Relaxed structures: Zr4NiBi2

Films of Zr4NiBi2 with (101) faces were cut to different thicknesses. Each has the bulk's composition, and bare surfaces. Indices refer to the conventional cell of the ordered crystal (I4/mcm). The in-plane lattice was held at the bulk's, and all atoms relaxed.

Zr4NiBi2 (I4/mcm), relaxed in PBEsol:
{"group": "I4/mcm", "cell": {"a": 11.085, "c": 5.078}, "sites": [["Bi", "8h", 0.1392, 0.3608, 0.5], ["Ni", "4a", 0, 0, 0.25], ["Zr", "16k", 0.0831, 0.2, 0]]}

The (101) surface of Zr4NiBi2 (I4/mcm), 4.6 Å film, relaxed in r2SCAN:
14
Lattice="8.3386 -0.0002 0 -0.7915 8.3009 0 0 0 16.8472" pbc="T T F"
Bi 3.676 7.082 6.456
Bi 6.765 4.032 6.673
Zr 0.763 6.246 6.896
Zr 0.877 2.46 7.456
Ni 0.345 0.062 7.594
Zr 6.222 1.183 7.663
Zr 6.116 6.56 8.203
Zr 3.014 0.302 8.644
Zr 2.908 5.679 9.184
Ni 0.446 6.8 9.253
Zr -0.086 4.402 9.392
Zr 0.028 0.616 9.951
Bi 2.365 2.829 10.174
Bi 4.662 8.081 10.391

The (101) surface of Zr4NiBi2 (I4/mcm), 4.6 Å film, relaxed in PBEsol:
14
Lattice="8.2391 -0.0003 0 -0.7821 8.2019 0 0 0 16.8472" pbc="T T F"
Bi 3.654 6.959 6.46
Bi 6.67 3.99 6.68
Zr 0.769 6.103 6.929
Zr 0.901 2.467 7.452
Ni 0.356 0.063 7.581
Zr 6.137 1.176 7.678
Zr 6.045 6.49 8.241
Zr 2.975 0.29 8.606
Zr 2.883 5.604 9.169
Ni 0.426 6.717 9.267
Zr -0.12 4.313 9.395
Zr 0.013 0.677 9.918
Bi 2.351 2.79 10.167
Bi 4.585 8.023 10.388

The (101) surface of Zr4NiBi2 (I4/mcm), 6.9 Å film, relaxed in r2SCAN:
21
Lattice="8.3386 -0.0002 0 -0.7915 8.3009 0 0 0 19.1549" pbc="T T F"
Zr 0.833 2.06 6.616
Bi 3.678 6.478 6.579
Zr 6.193 0.565 7.347
Zr 0.697 5.843 7.316
Ni -0.505 8.104 7.463
Bi 6.797 3.591 7.551
Zr 2.889 0.346 8.026
Zr 6.187 6.364 8.813
Bi 2.43 3.291 8.853
Zr 0.001 1.35 9.513
Zr 2.926 6.272 9.642
Ni 0.387 7.212 9.577
Bi 5.419 0.573 10.302
Zr -0.216 4.605 10.342
Zr 2.444 0.751 11.128
Bi 5.304 4.949 11.604
Ni 1.359 6.409 11.692
Zr 2.349 4.06 11.808
Zr 7.333 7.39 11.839
Zr 3.554 7.168 12.539
Bi 0.136 2.118 12.576

The (101) surface of Zr4NiBi2 (I4/mcm), 6.9 Å film, relaxed in PBEsol:
21
Lattice="8.2391 -0.0003 0 -0.7821 8.2019 0 0 0 19.1549" pbc="T T F"
Bi 3.648 6.342 6.63
Zr 0.822 2.109 6.674
Zr 0.728 5.708 7.345
Zr 6.117 0.548 7.352
Ni -0.479 7.996 7.456
Bi 6.649 3.545 7.619
Zr 2.857 0.348 8.047
Zr 6.114 6.296 8.831
Bi 2.453 3.269 8.875
Zr 0.015 1.343 9.498
Ni 0.353 7.094 9.577
Zr 2.9 6.211 9.657
Bi 5.367 0.619 10.28
Zr -0.207 4.551 10.324
Zr 2.421 0.744 11.108
Bi 5.243 4.823 11.536
Ni 1.33 6.352 11.699
Zr 2.31 4.008 11.803
Zr 7.177 7.336 11.81
Bi 0.074 2.101 12.524
Zr 3.585 7.087 12.481

The (101) surface of Zr4NiBi2 (I4/mcm), 9.2 Å film, relaxed in r2SCAN:
28
Lattice="8.3386 -0.0002 0 -0.7915 8.3009 0 0 0 21.4625" pbc="T T F"
Bi 3.653 6.479 6.637
Zr 0.868 2.087 6.662
Zr 6.205 0.603 7.245
Zr 0.707 5.886 7.264
Bi 6.814 3.622 7.451
Ni -0.492 8.133 7.47
Zr 2.888 0.337 8.147
Zr 6.13 6.391 8.671
Bi 2.477 3.254 8.916
Zr -0.055 1.384 9.502
Ni 0.373 7.215 9.603
Zr 2.875 6.234 9.74
Zr -0.114 4.681 10.14
Bi 5.375 0.56 10.154
Zr 2.488 0.742 11.322
Bi 5.337 4.863 11.309
Zr 7.046 7.489 11.723
Ni 1.209 6.509 11.86
Zr 2.429 4.039 11.96
Bi -0.104 2.169 12.547
Zr 3.791 7.333 12.792
Zr 7.824 5.086 13.316
Bi 3.899 1.801 14.011
Ni 2.074 5.591 13.993
Zr 4.508 4.82 14.218
Zr 0.875 7.838 14.199
Zr 1.506 3.336 14.801
Bi 6.268 7.245 14.826

The (101) surface of Zr4NiBi2 (I4/mcm), 9.2 Å film, relaxed in PBEsol:
28
Lattice="8.2391 -0.0003 0 -0.7821 8.2019 0 0 0 21.4625" pbc="T T F"
Zr 0.843 2.102 6.72
Bi 3.633 6.323 6.7
Zr 6.114 0.578 7.274
Zr 0.724 5.722 7.323
Bi 6.663 3.558 7.54
Ni -0.479 8.005 7.48
Zr 2.853 0.311 8.164
Zr 6.076 6.317 8.713
Bi 2.491 3.223 8.926
Zr -0.054 1.362 9.499
Ni 0.383 7.122 9.61
Zr 2.867 6.155 9.757
Bi 5.303 0.597 10.168
Zr -0.097 4.595 10.161
Zr 2.442 0.763 11.301
Bi 5.281 4.761 11.295
Zr 6.936 7.405 11.705
Ni 1.18 6.438 11.852
Zr 2.399 3.997 11.964
Bi -0.145 2.135 12.537
Zr 3.726 7.243 12.749
Zr 7.732 5.047 13.298
Bi 3.922 1.8 13.922
Ni 2.042 5.555 13.983
Zr 0.84 7.838 14.139
Zr 4.47 4.78 14.189
Zr 1.502 3.256 14.742
Bi 6.17 7.236 14.762

The (101) surface of Zr4NiBi2 (I4/mcm), 11.5 Å film, relaxed in r2SCAN:
35
Lattice="8.3386 -0.0002 0 -0.7915 8.3009 0 0 0 23.7701" pbc="T T F"
Zr 0.914 2.071 6.627
Bi 3.682 6.45 6.627
Zr 6.238 0.596 7.186
Zr 0.738 5.853 7.287
Bi 6.856 3.616 7.446
Ni -0.457 8.111 7.44
Zr 2.912 0.337 8.095
Zr 6.151 6.386 8.679
Bi 2.454 3.243 8.945
Zr -0.083 1.349 9.443
Ni 0.358 7.185 9.598
Zr 2.888 6.216 9.722
Bi 5.377 0.533 10.086
Zr -0.123 4.653 10.248
Zr 2.457 0.76 11.159
Bi 5.347 4.827 11.32
Zr 7.017 7.487 11.723
Ni 1.173 6.487 11.885
Zr 2.405 4.099 12.047
Bi -0.084 2.184 12.45
Zr 3.689 7.222 12.611
Zr 7.809 5.023 13.522
Bi 3.977 1.806 13.684
Zr 0.74 8.168 14.048
Ni 1.945 5.742 14.172
Zr 4.516 4.749 14.327
Bi 6.161 7.455 14.825
Zr 1.391 3.132 15.091
Zr 3.224 7.635 15.675
Bi 6.906 3.571 16.324
Ni 2.944 5.018 16.33
Zr 0.583 5.994 16.483
Zr 3.958 2.669 16.585
Bi 1.69 0.68 17.143
Zr 5.14 5.81 17.143

The (101) surface of Zr4NiBi2 (I4/mcm), 11.5 Å film, relaxed in PBEsol:
35
Lattice="8.2391 -0.0003 0 -0.7821 8.2019 0 0 0 23.7701" pbc="T T F"
Zr 0.889 2.111 6.708
Bi 3.666 6.295 6.708
Zr 6.15 0.572 7.232
Zr 0.76 5.698 7.358
Ni -0.439 7.992 7.457
Bi 6.701 3.56 7.557
Zr 2.883 0.316 8.124
Zr 6.102 6.319 8.735
Bi 2.475 3.216 8.97
Zr -0.074 1.332 9.448
Ni 0.367 7.096 9.615
Zr 2.879 6.15 9.757
Bi 5.312 0.572 10.12
Zr -0.104 4.578 10.274
Zr 2.427 0.769 11.159
Bi 5.292 4.745 11.325
Zr 6.923 7.418 11.727
Ni 1.161 6.412 11.885
Zr 2.398 4.042 12.043
Bi -0.109 2.165 12.445
Zr 3.663 7.137 12.611
Zr 7.695 4.979 13.496
Bi 3.975 1.788 13.65
Zr 0.738 8.098 14.013
Ni 1.917 5.686 14.155
Zr 4.46 4.7 14.322
Bi 6.094 7.417 14.8
Zr 1.382 3.12 15.035
Zr 3.168 7.547 15.646
Bi 6.818 3.454 16.213
Ni 2.886 4.969 16.313
Zr 0.489 5.945 16.412
Zr 3.895 2.622 16.538
Bi 1.589 0.693 17.062
Zr 5.144 5.733 17.063
